Relaxed point defects in RaY2Se4 (Pnma)

Each is one defect in a periodic cell, named by the atoms that it adds and removes. Nearby atoms may have rearranged, and its site needn't be the most stable one. Unless it was free, the lattice is the bulk crystal's, which may come from another functional.

Se in place of one Ra atom (Ra11Se49Y24, charge -4), relaxed in r2SCAN:
84
Lattice="0 -12.6784 0 -12.9769 0 0 0 0 -15.2745" pbc="T T T"
Se -4.94 -11.541 -14.961
Se -4.94 -7.367 -14.915
Se -4.986 -3.256 -14.892
Se -1.046 -11.59 -14.21
Se -1.031 -7.38 -14.094
Se -0.925 -3.309 -13.957
Y -7.523 -11.634 -13.824
Y -7.519 -7.384 -13.759
Y -7.53 -3.148 -13.806
Y -12.15 -9.543 -13.699
Y -12.163 -1.035 -13.674
Y -12.064 -5.337 -13.582
Ra -3.329 -1.083 -12.986
Se -10.301 -11.634 -12.885
Ra -3.331 -9.52 -12.857
Se -10.281 -3.158 -12.856
Se -10.274 -7.444 -12.818
Ra -3.36 -5.298 -12.797
Se -6.808 -9.516 -11.998
Se -6.824 -5.27 -11.978
Se -6.81 -1.041 -12.014
Se -0.302 -9.516 -10.984
Se -0.305 -1.046 -10.986
Se -0.271 -5.316 -10.919
Se -3.823 -11.623 -10.167
Ra -9.86 -9.519 -10.158
Ra -9.849 -5.282 -10.153
Ra -9.855 -1.055 -10.172
Se -3.814 -7.399 -10.105
Se -3.811 -3.171 -10.127
Y -5.655 -9.522 -9.326
Y -5.642 -5.275 -9.319
Y -5.652 -1.045 -9.348
Y -1.07 -11.624 -9.158
Y -1.025 -3.164 -9.171
Y -1.023 -7.419 -9.149
Se -7.561 -7.379 -8.866
Se -7.562 -3.181 -8.866
Se -7.566 -11.616 -8.837
Se -11.392 -11.627 -8.052
Se -11.374 -7.379 -8.013
Se -11.373 -3.179 -8.018
Se -1.567 -1.069 -7.365
Se -1.587 -9.511 -7.335
Se -1.617 -5.277 -7.268
Se -5.419 -9.47 -6.552
Se -5.443 -1.065 -6.587
Se -5.37 -5.27 -6.508
Y -11.981 -9.533 -6.144
Y -11.982 -5.269 -6.12
Y -11.982 -1.033 -6.132
Y -7.199 -11.605 -5.966
Y -7.288 -7.392 -6.049
Y -7.265 -3.136 -6.039
Se -9.175 -9.477 -5.355
Se -9.164 -5.263 -5.276
Se -9.158 -1.056 -5.311
Ra -3.113 -7.604 -5.076
Ra -3.082 -2.839 -5.005
Se -12.556 -11.615 -4.372
Se -12.653 -7.396 -4.35
Se -12.653 -3.152 -4.309
Se -3.305 -12.481 -3.807
Se -6.196 -7.34 -3.351
Se -6.14 -3.14 -3.35
Se -6.572 -11.435 -3.259
Ra -9.601 -7.439 -2.587
Ra -9.563 -3.125 -2.555
Ra -9.745 -11.616 -2.514
Se -2.635 -5.276 -2.421
Se -2.725 -9.292 -2.149
Y -1.279 -11.814 -2.025
Y -5.193 -0.846 -1.84
Y -5.512 -9.475 -1.585
Y -0.784 -7.405 -1.641
Y -5.435 -5.241 -1.546
Y -0.716 -3.286 -1.527
Se -11.947 -9.516 -1.218
Se -11.906 -1.093 -1.201
Se -11.774 -5.345 -1.119
Se -2.602 -1.444 -1.061
Se -8.092 -5.293 -0.409
Se -7.99 -1.044 -0.438
Se -8.136 -9.462 -0.342

Se in place of one Ra atom (Ra11Se49Y24, charge -1, atomic moments summing to 0.7 μB), loosely relaxed in r2SCAN:
84
Lattice="0 -12.6784 0 -12.9769 0 0 0 0 -15.2745" pbc="T T T"
Se -4.915 -3.127 -14.958
Se -4.965 -11.623 -14.916
Se -4.936 -7.36 -14.92
Se -1.083 -11.606 -14.142
Se -1.071 -7.369 -14.111
Se -1.072 -3.181 -14.148
Y -7.53 -7.371 -13.763
Y -7.55 -11.59 -13.721
Y -7.533 -3.172 -13.745
Y -12.166 -1.045 -13.664
Y -12.169 -9.495 -13.619
Y -12.153 -5.283 -13.593
Se -10.331 -11.613 -12.872
Se -10.309 -7.389 -12.87
Se -10.314 -3.162 -12.878
Ra -3.376 -9.495 -12.813
Ra -3.376 -5.269 -12.785
Ra -3.37 -1.045 -12.786
Se -6.821 -9.482 -11.976
Se -6.803 -5.266 -11.983
Se -6.82 -1.051 -11.98
Se -0.322 -9.512 -10.977
Se -0.315 -5.289 -10.964
Se -0.317 -1.055 -10.998
Ra -9.856 -9.505 -10.16
Ra -9.847 -5.28 -10.17
Ra -9.861 -1.054 -10.167
Se -3.839 -11.615 -10.125
Se -3.828 -7.39 -10.097
Se -3.825 -3.168 -10.09
Y -5.657 -9.511 -9.289
Y -5.647 -5.279 -9.292
Y -5.659 -1.046 -9.288
Y -1.075 -11.629 -9.159
Y -1.054 -7.416 -9.169
Y -1.036 -3.162 -9.185
Se -7.564 -3.179 -8.851
Se -7.567 -11.619 -8.818
Se -7.566 -7.378 -8.846
Se -11.401 -11.62 -8.041
Se -11.385 -7.376 -8.037
Se -11.379 -3.197 -8.03
Se -1.571 -1.077 -7.366
Se -1.589 -9.515 -7.329
Se -1.614 -5.291 -7.281
Se -5.433 -9.497 -6.512
Se -5.409 -5.293 -6.48
Se -5.421 -1.071 -6.512
Y -11.98 -9.478 -6.197
Y -11.965 -1.077 -6.193
Y -11.975 -5.295 -6.134
Y -7.213 -11.627 -5.989
Y -7.31 -7.417 -6.034
Y -7.308 -3.149 -6.041
Se -9.183 -9.531 -5.279
Se -9.172 -5.281 -5.266
Se -9.168 -1.047 -5.279
Ra -3.125 -3.049 -5.159
Ra -3.124 -7.599 -5.105
Se -12.666 -3.164 -4.351
Se -12.553 -11.625 -4.348
Se -12.657 -7.413 -4.341
Se -2.291 -12.641 -3.905
Se -6.252 -11.606 -3.278
Se -6.187 -7.389 -3.328
Se -6.201 -3.15 -3.33
Ra -9.586 -7.409 -2.576
Ra -9.605 -3.154 -2.58
Ra -9.609 -11.614 -2.538
Se -2.651 -5.278 -2.436
Se -2.699 -9.371 -2.174
Se -2.781 -1.256 -1.953
Y -0.879 -11.499 -1.7
Y -0.699 -3.304 -1.666
Y -0.814 -7.382 -1.649
Y -5.457 -5.271 -1.568
Y -5.495 -9.502 -1.539
Y -5.682 -1.014 -1.523
Se -11.889 -9.496 -1.17
Se -11.951 -1.04 -1.217
Se -11.815 -5.318 -1.141
Se -8.109 -9.487 -0.35
Se -8.075 -5.261 -0.392
Se -8.197 -1.054 -0.319

Se in place of one Ra atom (Ra11Se49Y24, charge -3, atomic moments summing to 0.6 μB), relaxed in r2SCAN:
84
Lattice="0 -12.6784 0 -12.9769 0 0 0 0 -15.2745" pbc="T T T"
Se -4.939 -11.558 -14.946
Se -4.932 -7.367 -14.922
Se -4.977 -3.207 -14.91
Se -1.057 -11.602 -14.201
Se -1.047 -7.377 -14.108
Se -0.975 -3.259 -14.044
Y -7.528 -11.62 -13.797
Y -7.521 -7.376 -13.765
Y -7.533 -3.152 -13.791
Y -12.155 -9.529 -13.681
Y -12.156 -1.041 -13.674
Y -12.1 -5.315 -13.583
Se -10.308 -11.625 -12.885
Se -10.296 -3.158 -12.865
Ra -3.344 -1.066 -12.926
Ra -3.344 -9.506 -12.84
Se -10.286 -7.425 -12.84
Ra -3.368 -5.279 -12.8
Se -6.813 -9.501 -11.995
Se -6.821 -5.266 -11.98
Se -6.812 -1.042 -12.005
Se -0.311 -9.517 -10.99
Se -0.311 -1.043 -10.996
Se -0.292 -5.296 -10.939
Se -3.825 -11.619 -10.162
Ra -9.859 -9.511 -10.159
Ra -9.85 -5.276 -10.158
Ra -9.858 -1.05 -10.17
Se -3.815 -7.391 -10.106
Se -3.814 -3.161 -10.123
Y -5.653 -9.515 -9.317
Y -5.64 -5.27 -9.317
Y -5.649 -1.038 -9.328
Y -1.072 -11.623 -9.157
Y -1.027 -7.417 -9.161
Y -1.027 -3.149 -9.173
Se -7.556 -7.373 -8.864
Se -7.556 -3.172 -8.861
Se -7.564 -11.613 -8.834
Se -11.395 -11.623 -8.05
Se -11.376 -7.377 -8.023
Se -11.376 -3.174 -8.023
Se -1.588 -9.506 -7.339
Se -1.608 -5.276 -7.279
Se -1.575 -1.064 -7.35
Se -5.428 -1.053 -6.555
Se -5.419 -9.478 -6.539
Se -5.376 -5.268 -6.506
Y -11.983 -9.528 -6.146
Y -11.969 -5.275 -6.134
Y -11.981 -1.025 -6.139
Y -7.216 -11.604 -5.976
Y -7.289 -7.394 -6.048
Y -7.274 -3.132 -6.041
Se -9.174 -9.479 -5.345
Se -9.158 -5.264 -5.275
Se -9.16 -1.054 -5.306
Ra -3.108 -7.581 -5.099
Ra -3.096 -2.935 -5.059
Se -12.569 -11.61 -4.359
Se -12.648 -7.394 -4.35
Se -12.647 -3.154 -4.331
Se -3.259 -12.644 -3.58
Se -6.511 -11.477 -3.266
Se -6.187 -7.352 -3.346
Se -6.149 -3.15 -3.345
Ra -9.595 -7.437 -2.59
Ra -9.553 -3.135 -2.565
Ra -9.712 -11.614 -2.536
Se -2.63 -5.283 -2.428
Se -2.715 -9.326 -2.197
Y -1.114 -11.715 -1.903
Y -0.793 -7.412 -1.653
Y -5.331 -0.913 -1.721
Y -5.508 -9.481 -1.578
Y -0.665 -3.316 -1.608
Y -5.435 -5.251 -1.55
Se -2.601 -1.435 -1.294
Se -11.955 -9.542 -1.213
Se -11.893 -1.08 -1.204
Se -11.772 -5.357 -1.121
Se -8.081 -5.283 -0.41
Se -8.03 -1.041 -0.413
Se -8.129 -9.468 -0.348

Se in place of one Y atom (Ra12Se49Y23, charge -1), relaxed in r2SCAN:
84
Lattice="0 -12.6784 0 -12.9769 0 0 0 0 -15.2745" pbc="T T T"
Se -4.792 -11.627 -15.059
Se -4.903 -7.396 -14.941
Se -4.903 -3.173 -14.94
Se -1.123 -11.62 -14.128
Se -1.098 -7.399 -14.1
Se -1.096 -3.163 -14.1
Y -7.573 -7.398 -13.865
Y -7.576 -3.171 -13.867
Y -12.145 -9.565 -13.608
Y -12.178 -5.281 -13.619
Y -12.145 -0.994 -13.609
Se -6.338 -11.624 -13.028
Se -10.331 -7.39 -12.869
Se -10.331 -3.174 -12.868
Se -10.418 -11.621 -12.808
Ra -3.394 -5.283 -12.781
Ra -3.378 -9.518 -12.749
Ra -3.375 -1.052 -12.747
Se -6.833 -5.281 -12.013
Se -6.768 -9.325 -11.889
Se -6.761 -1.233 -11.895
Se -0.363 -9.496 -10.938
Se -0.33 -5.282 -10.944
Se -0.361 -1.067 -10.938
Ra -9.869 -9.535 -10.194
Ra -9.863 -5.282 -10.176
Ra -9.872 -1.03 -10.193
Se -3.801 -11.622 -9.984
Se -3.805 -7.379 -10.026
Se -3.805 -3.186 -10.024
Y -5.684 -5.282 -9.352
Y -1.016 -11.621 -9.157
Y -5.616 -9.501 -9.236
Y -1.028 -7.394 -9.163
Y -1.028 -3.171 -9.163
Y -5.616 -1.063 -9.235
Se -7.536 -11.622 -8.816
Se -7.565 -7.408 -8.827
Se -7.565 -3.153 -8.829
Se -11.38 -11.621 -7.992
Se -11.386 -7.403 -8.002
Se -11.387 -3.163 -8.002
Se -1.599 -9.507 -7.266
Se -1.602 -5.281 -7.274
Se -1.599 -1.058 -7.267
Se -5.431 -5.283 -6.537
Se -5.428 -9.508 -6.443
Se -5.428 -1.058 -6.444
Y -11.958 -9.511 -6.101
Y -11.971 -5.284 -6.124
Y -11.958 -1.053 -6.101
Y -7.356 -11.622 -5.977
Y -7.333 -7.389 -6.009
Y -7.332 -3.177 -6.011
Se -9.177 -5.282 -5.289
Se -9.173 -9.507 -5.232
Se -9.173 -1.058 -5.232
Ra -3.133 -11.621 -5.112
Ra -3.134 -7.388 -5.129
Ra -3.136 -3.178 -5.128
Se -12.664 -11.622 -4.323
Se -12.688 -7.393 -4.333
Se -12.688 -3.173 -4.333
Se -6.164 -7.343 -3.375
Se -6.167 -3.227 -3.375
Se -6.198 -11.625 -3.343
Ra -9.645 -7.388 -2.546
Ra -9.644 -3.179 -2.549
Ra -9.56 -11.619 -2.355
Se -2.714 -9.512 -2.407
Se -2.68 -5.283 -2.421
Se -2.714 -1.054 -2.41
Y -0.847 -11.624 -1.66
Y -5.577 -9.452 -1.58
Y -0.856 -7.41 -1.636
Y -0.856 -3.156 -1.636
Y -5.576 -1.117 -1.579
Y -5.457 -5.283 -1.543
Se -11.939 -9.506 -1.163
Se -11.941 -5.283 -1.158
Se -11.937 -1.061 -1.164
Se -8.096 -9.403 -0.44
Se -8.101 -5.284 -0.423
Se -8.097 -1.165 -0.443

Se in place of one Y atom (Ra12Se49Y23, charge -3), loosely relaxed in r2SCAN:
84
Lattice="0 -12.6784 0 -12.9769 0 0 0 0 -15.2745" pbc="T T T"
Se -4.723 -11.63 -15.051
Se -4.856 -7.369 -14.916
Se -4.858 -3.168 -14.921
Se -9.364 -12.537 -14.128
Se -1.041 -11.622 -14.131
Se -1.132 -7.367 -14.122
Se -1.045 -3.14 -14.112
Y -7.497 -7.467 -13.752
Y -7.514 -3.079 -13.718
Y -11.975 -0.985 -13.694
Y -12.217 -9.44 -13.621
Y -12.167 -5.271 -13.609
Se -10.323 -7.383 -12.864
Ra -3.465 -9.541 -12.783
Se -10.312 -3.276 -12.814
Ra -3.39 -1.026 -12.78
Ra -3.382 -5.256 -12.745
Se -10.749 -11.438 -12.33
Se -6.8 -5.275 -11.97
Se -6.753 -9.386 -11.877
Se -6.667 -1.201 -11.874
Se -0.328 -1.089 -10.964
Se -0.394 -9.458 -10.941
Se -0.308 -5.285 -10.935
Ra -9.816 -5.283 -10.154
Ra -9.737 -1.061 -10.211
Ra -9.738 -9.42 -10.09
Se -3.776 -11.61 -10.008
Se -3.782 -7.357 -10.001
Se -3.757 -3.195 -9.975
Y -5.661 -9.478 -9.349
Y -5.663 -5.263 -9.309
Y -5.639 -1.068 -9.338
Y -0.983 -11.63 -9.206
Y -1.026 -7.387 -9.156
Y -0.989 -3.149 -9.176
Se -7.532 -11.618 -8.77
Se -7.539 -7.34 -8.722
Se -7.551 -3.186 -8.731
Se -11.346 -11.614 -8.005
Se -11.376 -7.387 -7.989
Se -11.346 -3.154 -8.003
Se -1.551 -9.512 -7.272
Se -1.55 -5.273 -7.267
Se -1.547 -1.043 -7.275
Se -5.388 -9.507 -6.481
Se -5.374 -5.275 -6.484
Se -5.39 -1.05 -6.472
Y -11.918 -9.52 -6.095
Y -11.922 -5.275 -6.124
Y -11.911 -1.036 -6.105
Y -7.3 -11.617 -5.956
Y -7.258 -7.402 -5.941
Y -7.263 -3.16 -5.946
Se -9.131 -5.294 -5.271
Ra -3.103 -11.612 -5.155
Se -9.137 -9.506 -5.206
Ra -3.104 -3.173 -5.155
Se -9.139 -1.051 -5.205
Ra -3.106 -7.389 -5.145
Se -12.661 -3.182 -4.357
Se -12.634 -11.613 -4.323
Se -12.632 -7.383 -4.336
Se -6.141 -11.611 -3.331
Se -6.103 -7.371 -3.331
Se -6.104 -3.183 -3.332
Ra -9.65 -3.256 -2.593
Se -2.652 -9.476 -2.49
Ra -9.569 -7.384 -2.494
Se -2.637 -1.088 -2.519
Se -2.669 -5.295 -2.44
Ra -9.531 -11.624 -2.294
Y -0.834 -7.405 -1.67
Y -0.88 -11.622 -1.646
Y -0.848 -3.189 -1.645
Y -5.489 -9.534 -1.474
Y -5.479 -5.271 -1.513
Y -5.378 -1.003 -1.516
Se -11.972 -1.098 -1.274
Se -11.925 -9.5 -1.16
Se -11.917 -5.299 -1.157
Se -8.021 -1.332 -0.632
Se -8.052 -9.367 -0.449
Se -8.064 -5.272 -0.346

Se in place of one Y atom (Ra12Se49Y23, charge -2, atomic moments summing to 0.6 μB), relaxed in r2SCAN:
84
Lattice="0 -12.6784 0 -12.9769 0 0 0 0 -15.2745" pbc="T T T"
Se -4.707 -11.623 -15.137
Se -4.9 -7.382 -14.952
Se -4.897 -3.186 -14.952
Se -1.127 -11.623 -14.126
Se -1.127 -7.407 -14.113
Se -1.126 -3.158 -14.114
Y -7.578 -7.38 -13.897
Y -7.567 -3.166 -13.877
Y -12.174 -9.564 -13.613
Y -12.208 -5.283 -13.634
Y -12.171 -1.003 -13.612
Se -10.35 -7.38 -12.897
Se -10.348 -3.187 -12.895
Se -10.457 -11.621 -12.815
Ra -3.469 -9.563 -12.781
Ra -3.414 -5.285 -12.775
Ra -3.473 -1.008 -12.782
Se -6.561 -11.554 -12.584
Se -6.845 -5.287 -12.009
Se -6.744 -1.398 -11.855
Se -6.751 -9.135 -11.841
Se -0.332 -5.285 -10.951
Se -0.377 -9.493 -10.947
Se -0.375 -1.074 -10.947
Ra -9.849 -9.527 -10.231
Ra -9.852 -5.286 -10.195
Ra -9.838 -1.042 -10.237
Se -3.798 -7.372 -10.003
Se -3.799 -3.201 -10.006
Se -3.78 -11.625 -9.915
Y -5.703 -5.286 -9.337
Y -5.636 -1.079 -9.26
Y -1.005 -11.624 -9.169
Y -5.626 -9.497 -9.243
Y -1.026 -7.398 -9.168
Y -1.027 -3.171 -9.17
Se -7.54 -11.619 -8.824
Se -7.582 -7.394 -8.781
Se -7.585 -3.179 -8.779
Se -11.364 -11.624 -8.005
Se -11.377 -7.408 -8.019
Se -11.378 -3.161 -8.02
Se -1.573 -9.508 -7.267
Se -1.579 -5.284 -7.276
Se -1.571 -1.062 -7.268
Se -5.409 -5.283 -6.524
Se -5.424 -1.056 -6.457
Se -5.423 -9.513 -6.449
Y -11.94 -9.516 -6.104
Y -11.946 -5.284 -6.136
Y -11.939 -1.054 -6.105
Y -7.35 -11.625 -5.979
Y -7.308 -7.387 -5.981
Y -7.307 -3.179 -5.981
Se -9.165 -5.283 -5.267
Se -9.162 -9.507 -5.228
Se -9.162 -1.059 -5.229
Ra -3.126 -11.625 -5.138
Ra -3.128 -7.388 -5.144
Ra -3.128 -3.178 -5.145
Se -12.658 -11.624 -4.33
Se -12.665 -7.387 -4.344
Se -12.664 -3.183 -4.344
Se -6.199 -11.624 -3.363
Se -6.144 -7.372 -3.363
Se -6.143 -3.197 -3.363
Se -2.682 -9.479 -2.485
Ra -9.637 -7.397 -2.544
Ra -9.633 -3.165 -2.543
Se -2.682 -1.09 -2.485
Se -2.669 -5.284 -2.445
Ra -9.557 -11.621 -2.344
Y -0.904 -11.625 -1.658
Y -0.851 -7.412 -1.651
Y -0.851 -3.158 -1.651
Y -5.451 -5.283 -1.568
Y -5.53 -9.524 -1.532
Y -5.53 -1.044 -1.53
Se -11.956 -9.52 -1.167
Se -11.935 -5.284 -1.169
Se -11.955 -1.05 -1.166
Se -8.094 -9.396 -0.452
Se -8.097 -5.276 -0.452
Se -8.093 -1.166 -0.452

Ra in place of one Se atom (Ra13Se47Y24, charge +2, atomic moments summing to 0.8 μB), loosely relaxed in r2SCAN:
84
Lattice="0 -12.6784 0 -12.9769 0 0 0 0 -15.2745" pbc="T T T"
Se -4.465 -11.625 -15.03
Se -4.935 -7.414 -14.895
Se -4.932 -3.152 -14.894
Ra -10.278 -11.63 -14.387
Se -1.299 -7.204 -14.166
Se -1.301 -3.361 -14.168
Se -0.872 -11.623 -13.967
Y -6.814 -11.621 -13.768
Y -7.525 -7.386 -13.728
Y -7.522 -3.177 -13.726
Y -12.174 -5.282 -13.606
Y -12.532 -9.096 -13.491
Y -12.533 -1.472 -13.491
Se -10.337 -7.443 -12.881
Se -10.337 -3.117 -12.879
Ra -3.516 -5.286 -12.657
Ra -3.36 -1.107 -12.65
Ra -3.363 -9.462 -12.649
Se -6.808 -9.515 -11.947
Se -6.879 -5.283 -11.933
Se -6.805 -1.047 -11.947
Se -0.367 -9.498 -10.86
Se -0.349 -5.283 -10.933
Se -0.364 -1.066 -10.86
Ra -9.887 -9.489 -10.081
Ra -9.898 -5.282 -10.14
Ra -9.887 -1.07 -10.076
Se -3.843 -11.623 -10.026
Se -3.845 -7.391 -9.974
Se -3.845 -3.176 -9.978
Y -5.673 -9.504 -9.235
Y -5.707 -5.283 -9.242
Y -5.674 -1.064 -9.237
Y -1.084 -11.622 -9.077
Y -1.053 -7.36 -9.1
Y -1.052 -3.206 -9.101
Se -7.575 -11.621 -8.81
Se -7.591 -7.402 -8.791
Se -7.592 -3.165 -8.791
Se -11.425 -11.621 -7.975
Se -11.407 -7.39 -7.963
Se -11.406 -3.175 -7.965
Se -1.614 -9.499 -7.232
Se -1.59 -5.282 -7.212
Se -1.614 -1.066 -7.232
Se -5.422 -9.498 -6.445
Se -5.438 -5.281 -6.449
Se -5.422 -1.066 -6.446
Y -11.976 -9.508 -6.089
Y -11.929 -5.281 -6.072
Y -11.975 -1.055 -6.089
Y -7.284 -11.621 -6.021
Y -7.338 -7.384 -5.979
Y -7.337 -3.179 -5.979
Se -9.165 -9.505 -5.271
Se -9.165 -1.058 -5.27
Se -9.162 -5.281 -5.163
Ra -3.118 -11.621 -5.104
Ra -3.143 -7.387 -5.114
Ra -3.142 -3.176 -5.115
Se -12.647 -11.62 -4.256
Se -12.636 -7.406 -4.292
Se -12.636 -3.158 -4.291
Se -6.145 -11.623 -3.308
Se -6.192 -7.396 -3.289
Se -6.192 -3.173 -3.288
Ra -9.574 -11.619 -2.775
Ra -9.601 -7.413 -2.475
Ra -9.6 -3.147 -2.475
Se -2.619 -9.497 -2.415
Se -2.686 -5.284 -2.407
Se -2.617 -1.069 -2.42
Y -0.818 -7.351 -1.7
Y -0.819 -3.221 -1.701
Y -0.84 -11.624 -1.581
Y -5.37 -9.472 -1.589
Y -5.368 -1.095 -1.59
Y -5.471 -5.284 -1.496
Se -11.881 -5.283 -1.143
Se -11.886 -9.492 -1.017
Se -11.888 -1.076 -1.019
Se -7.973 -9.647 -0.298
Se -8.094 -5.28 -0.335
Se -7.969 -0.923 -0.3

Ra in place of one Se atom (Ra13Se47Y24, charge +4), loosely relaxed in r2SCAN:
84
Lattice="0 -12.6784 0 -12.9769 0 0 0 0 -15.2745" pbc="T T T"
Se -4.843 -11.622 -14.974
Se -4.833 -7.381 -14.97
Se -4.832 -3.185 -14.971
Se -1.061 -11.621 -14.119
Se -1.056 -7.415 -13.984
Se -1.054 -3.148 -13.983
Y -7.447 -11.622 -13.827
Y -7.429 -7.373 -13.798
Y -7.428 -3.192 -13.799
Y -12.132 -9.526 -13.688
Y -12.131 -1.037 -13.689
Y -12.135 -5.283 -13.586
Se -10.255 -11.622 -12.955
Se -10.257 -7.377 -12.998
Se -10.256 -3.19 -13.002
Ra -3.379 -9.498 -12.822
Ra -3.378 -1.069 -12.821
Ra -3.36 -5.283 -12.732
Se -6.752 -9.507 -12.008
Se -6.766 -5.281 -11.966
Se -6.75 -1.058 -12.008
Se -0.154 -9.623 -10.852
Se -0.22 -5.28 -10.877
Se -0.153 -0.94 -10.851
Ra -9.703 -9.339 -10.504
Ra -9.701 -1.23 -10.509
Ra -9.831 -5.283 -10.161
Se -3.999 -11.621 -10.136
Se -3.763 -7.447 -9.987
Se -3.762 -3.12 -9.985
Y -1.409 -11.621 -9.328
Y -5.717 -9.432 -9.318
Y -5.605 -5.283 -9.308
Y -5.716 -1.133 -9.318
Y -0.962 -7.417 -9.163
Y -0.961 -3.145 -9.161
Se -7.787 -11.623 -8.762
Se -7.57 -7.364 -8.819
Se -7.569 -3.202 -8.819
Se -11.327 -7.549 -7.895
Se -11.327 -3.009 -7.89
Ra -10.811 -11.634 -7.529
Se -1.362 -9.637 -7.255
Se -1.541 -5.281 -7.315
Se -1.36 -0.925 -7.252
Se -5.411 -9.505 -6.523
Se -5.448 -5.283 -6.495
Se -5.41 -1.06 -6.522
Y -11.892 -5.282 -6.205
Y -7.345 -7.373 -5.993
Y -7.345 -3.194 -5.992
Y -7.163 -11.622 -5.904
Y -12.116 -9.081 -5.622
Y -12.119 -1.485 -5.611
Se -9.266 -9.585 -5.315
Se -9.265 -0.983 -5.308
Se -9.172 -5.283 -5.212
Ra -3.115 -11.62 -5.122
Ra -3.179 -7.371 -5.141
Ra -3.181 -3.194 -5.141
Se -12.533 -11.62 -4.445
Se -12.775 -7.045 -4.148
Se -12.778 -3.528 -4.146
Se -6.216 -7.418 -3.353
Se -6.216 -3.151 -3.352
Se -6.168 -11.622 -3.312
Se -2.647 -9.513 -2.483
Se -2.645 -1.051 -2.487
Ra -9.589 -11.621 -2.438
Ra -9.613 -7.355 -2.41
Se -2.731 -5.284 -2.409
Ra -9.614 -3.209 -2.411
Y -0.847 -11.622 -1.647
Y -5.435 -9.491 -1.557
Y -5.474 -5.284 -1.584
Y -5.434 -1.076 -1.557
Y -0.952 -7.372 -1.512
Y -0.954 -3.195 -1.512
Se -11.95 -9.487 -1.23
Se -11.951 -1.081 -1.232
Se -11.976 -5.283 -1.087
Se -8.04 -9.496 -0.379
Se -8.05 -5.283 -0.366
Se -8.038 -1.069 -0.38

Ra in place of one Se atom (Ra13Se47Y24, charge +3, atomic moments summing to 0.3 μB), relaxed in r2SCAN:
84
Lattice="0 -12.6784 0 -12.9769 0 0 0 0 -15.2745" pbc="T T T"
Se -4.435 -11.622 -15.038
Se -4.925 -7.416 -14.893
Se -4.923 -3.149 -14.894
Ra -10.242 -11.618 -14.382
Se -1.284 -7.205 -14.171
Se -1.283 -3.359 -14.171
Se -0.861 -11.622 -13.972
Y -6.786 -11.623 -13.806
Y -7.512 -7.39 -13.733
Y -7.511 -3.176 -13.731
Y -12.163 -5.281 -13.598
Y -12.549 -9.112 -13.479
Y -12.546 -1.452 -13.481
Se -10.35 -7.473 -12.892
Se -10.348 -3.092 -12.89
Ra -3.526 -5.283 -12.653
Ra -3.381 -9.46 -12.636
Ra -3.378 -1.105 -12.635
Se -6.837 -9.539 -11.957
Se -6.831 -1.029 -11.957
Se -6.891 -5.284 -11.935
Se -0.369 -9.5 -10.859
Se -0.339 -5.283 -10.943
Se -0.366 -1.064 -10.86
Ra -9.894 -5.284 -10.101
Se -3.849 -11.622 -10.028
Ra -9.896 -9.493 -10.034
Se -3.85 -7.389 -9.981
Se -3.848 -3.177 -9.981
Ra -9.896 -1.072 -10.032
Y -5.679 -9.503 -9.234
Y -5.708 -5.283 -9.236
Y -5.679 -1.064 -9.235
Y -1.092 -11.622 -9.069
Y -1.057 -7.36 -9.097
Y -1.055 -3.205 -9.098
Se -7.576 -11.622 -8.804
Se -7.592 -7.402 -8.791
Se -7.593 -3.164 -8.791
Se -11.434 -11.621 -7.965
Se -11.412 -7.389 -7.957
Se -11.411 -3.177 -7.957
Se -1.614 -9.497 -7.232
Se -1.589 -5.283 -7.215
Se -1.613 -1.069 -7.232
Se -5.427 -9.5 -6.447
Se -5.442 -5.282 -6.447
Se -5.427 -1.066 -6.447
Y -11.979 -9.511 -6.08
Y -11.931 -5.283 -6.065
Y -11.978 -1.054 -6.08
Y -7.286 -11.622 -6.014
Y -7.338 -7.385 -5.979
Y -7.338 -3.181 -5.979
Se -9.167 -9.501 -5.279
Se -9.167 -1.063 -5.278
Se -9.164 -5.282 -5.167
Ra -3.121 -11.622 -5.114
Ra -3.147 -7.385 -5.125
Ra -3.147 -3.179 -5.125
Se -12.634 -7.406 -4.287
Se -12.633 -3.159 -4.287
Se -12.65 -11.621 -4.25
Se -6.135 -11.623 -3.305
Se -6.19 -7.39 -3.288
Se -6.19 -3.176 -3.287
Ra -9.56 -11.62 -2.801
Ra -9.593 -7.413 -2.491
Ra -9.593 -3.149 -2.49
Se -2.611 -9.493 -2.422
Se -2.682 -5.283 -2.399
Se -2.611 -1.073 -2.421
Y -0.817 -7.35 -1.716
Y -0.816 -3.217 -1.717
Y -0.85 -11.623 -1.593
Y -5.36 -9.465 -1.607
Y -5.36 -1.101 -1.605
Y -5.472 -5.283 -1.496
Se -11.886 -5.284 -1.127
Se -11.882 -9.504 -1.004
Se -11.88 -1.062 -1.004
Se -7.963 -9.647 -0.312
Se -8.1 -5.282 -0.329
Se -7.965 -0.918 -0.31
